Relaxed surfaces of MgSnPt (F-43m)

Miller indices refer to the conventional cell with roughly a = 6.2 Å. A slab's termination, or an adsorbate's site, needn't be the most stable one. Unless it was free, the lattice is the bulk crystal's, which may come from another functional.

A (111) slab (3 Mg, 3 Pt and 3 Sn atoms), relaxed in RPBE with the first 5 atoms held:
9
Lattice="4.5323 0 0 -2.2661 3.925 0 0 0 23.5714" pbc="T T F"
Mg 0 2.617 6.156
Pt 2.266 1.308 6.912
Sn 0 0 7.722
Mg 2.266 1.308 9.611
Pt 0 0 10.536
Sn 0 2.617 11.468
Mg 0 0 13.281
Pt 0 2.617 14.222
Sn 2.266 1.308 15.083

A (111) slab with O added as an adsorbate (9 Mg, 1 O, 9 Pt and 9 Sn atoms), relaxed in RPBE with the first 15 atoms held:
28
Lattice="0 7.8501 0 -6.7984 3.925 0 0 0 23.5714" pbc="T T F"
Sn -2.266 1.308 5.993
Sn -4.532 5.233 5.993
Sn 0 5.233 5.993
Pt -4.532 2.617 6.855
Pt 0 2.617 6.855
Pt -2.266 6.542 6.855
Mg 0 0 7.794
Mg -2.266 3.925 7.794
Mg -4.532 7.85 7.794
Sn -4.532 2.617 9.611
Sn 0 2.617 9.611
Sn -2.266 6.542 9.611
Pt 0 0 10.536
Pt -2.266 3.925 10.536
Pt -4.532 7.85 10.536
Mg -2.291 1.323 11.428
Mg -4.507 5.248 11.428
Mg 0 5.205 11.428
Sn 0 0 13.173
Sn -2.266 3.925 13.509
Sn -4.532 7.85 13.509
Pt -2.285 1.319 14.137
Pt -4.514 5.244 14.137
Pt 0 5.212 14.137
Mg 0 1.769 15.611
Mg -5.267 3.041 15.611
Mg -1.532 6.966 15.611
O 0 0 16.519

A (111) slab with O added as an adsorbate (9 Mg, 1 O, 9 Pt and 9 Sn atoms), relaxed in RPBE with the first 15 atoms held:
28
Lattice="0 7.8501 0 -6.7984 3.925 0 0 0 23.5714" pbc="T T F"
Sn -2.266 1.308 5.993
Sn -4.532 5.233 5.993
Sn 0 5.233 5.993
Pt -4.532 2.617 6.855
Pt 0 2.617 6.855
Pt -2.266 6.542 6.855
Mg 0 0 7.794
Mg -2.266 3.925 7.794
Mg -4.532 7.85 7.794
Sn -4.532 2.617 9.611
Sn 0 2.617 9.611
Sn -2.266 6.542 9.611
Pt 0 0 10.536
Pt -2.266 3.925 10.536
Pt -4.532 7.85 10.536
Mg -0.005 5.209 11.442
Mg -2.29 9.166 11.442
Mg -4.506 5.248 11.463
Sn -0.064 7.813 13.257
Sn -2.284 3.885 13.374
Sn -4.576 7.855 13.374
Pt -4.48 5.263 14.127
Pt -0.018 5.168 14.177
Pt -2.332 9.175 14.177
Mg -2.242 6.556 14.917
Mg -4.933 2.863 15.398
Mg -6.786 6.071 15.398
O -5.685 4.568 16.029

A (111) slab with CO added as an adsorbate (1 C, 9 Mg, 1 O, 9 Pt and 9 Sn atoms), relaxed in RPBE with the first 15 atoms held:
29
Lattice="0 7.8501 0 -6.7984 3.925 0 0 0 23.5714" pbc="T T F"
Sn -2.266 1.308 5.993
Sn -4.532 5.233 5.993
Sn 0 5.233 5.993
Pt -4.532 2.617 6.855
Pt 0 2.617 6.855
Pt -2.266 6.542 6.855
Mg 0 0 7.794
Mg -2.266 3.925 7.794
Mg -4.532 7.85 7.794
Sn -4.532 2.617 9.611
Sn 0 2.617 9.611
Sn -2.266 6.542 9.611
Pt 0 0 10.536
Pt -2.266 3.925 10.536
Pt -4.532 7.85 10.536
Mg -2.266 1.308 11.402
Mg -4.532 5.233 11.402
Mg 0 5.233 11.573
Sn -2.227 3.949 13.314
Sn 0 7.803 13.316
Sn -4.572 7.874 13.314
Pt -2.266 1.309 14.066
Pt -4.532 5.234 14.066
Pt 0 5.234 14.593
Mg 0 2.534 14.859
Mg -4.459 2.659 14.861
Mg -2.339 6.584 14.861
C 0 5.234 16.489
O 0 5.232 17.663

A (111) slab with CO added as an adsorbate (1 C, 9 Mg, 1 O, 9 Pt and 9 Sn atoms), relaxed in RPBE with the first 15 atoms held:
29
Lattice="0 7.8501 0 -6.7984 3.925 0 0 0 23.5714" pbc="T T F"
Mg -4.532 2.617 6.156
Mg 0 2.617 6.156
Mg -2.266 6.542 6.156
Pt -2.266 1.308 6.912
Pt -4.532 5.233 6.912
Pt 0 5.233 6.912
Sn 0 0 7.722
Sn -2.266 3.925 7.722
Sn -4.532 7.85 7.722
Mg -2.266 1.308 9.611
Mg -4.532 5.233 9.611
Mg 0 5.233 9.611
Pt 0 0 10.536
Pt -2.266 3.925 10.536
Pt -4.532 7.85 10.536
Sn -4.532 2.617 11.48
Sn -2.266 6.542 11.48
Sn 0 2.615 11.57
Mg -2.207 3.89 13.271
Mg -6.798 3.991 13.271
Mg -4.591 7.816 13.27
Pt -2.265 6.54 14.208
Pt -4.532 10.465 14.209
Pt 0 2.615 14.524
Sn -4.381 5.146 15.022
Sn 0 5.404 15.022
Sn -2.418 9.069 15.023
C -0.005 2.604 16.441
O -0.008 2.599 17.606

A (111) slab (9 Mg, 9 Pt and 9 Sn atoms), relaxed in RPBE with the first 15 atoms held:
27
Lattice="0 7.8501 0 -6.7984 3.925 0 0 0 23.5714" pbc="T T F"
Sn -2.266 1.308 5.993
Sn -4.532 5.233 5.993
Sn 0 5.233 5.993
Pt -4.532 2.617 6.855
Pt 0 2.617 6.855
Pt -2.266 6.542 6.855
Mg 0 0 7.794
Mg -2.266 3.925 7.794
Mg -4.532 7.85 7.794
Sn -4.532 2.617 9.611
Sn 0 2.617 9.611
Sn -2.266 6.542 9.611
Pt 0 0 10.536
Pt -2.266 3.925 10.536
Pt -4.532 7.85 10.536
Mg -2.266 1.308 11.434
Mg -4.532 5.233 11.434
Mg 0 5.233 11.438
Sn -2.264 3.927 13.333
Sn 0 7.847 13.335
Sn -4.534 7.852 13.333
Pt -2.266 1.309 14.134
Pt -4.532 5.234 14.134
Pt 0 5.234 14.145
Mg -4.531 2.618 14.892
Mg 0 2.616 14.891
Mg -2.268 6.543 14.892
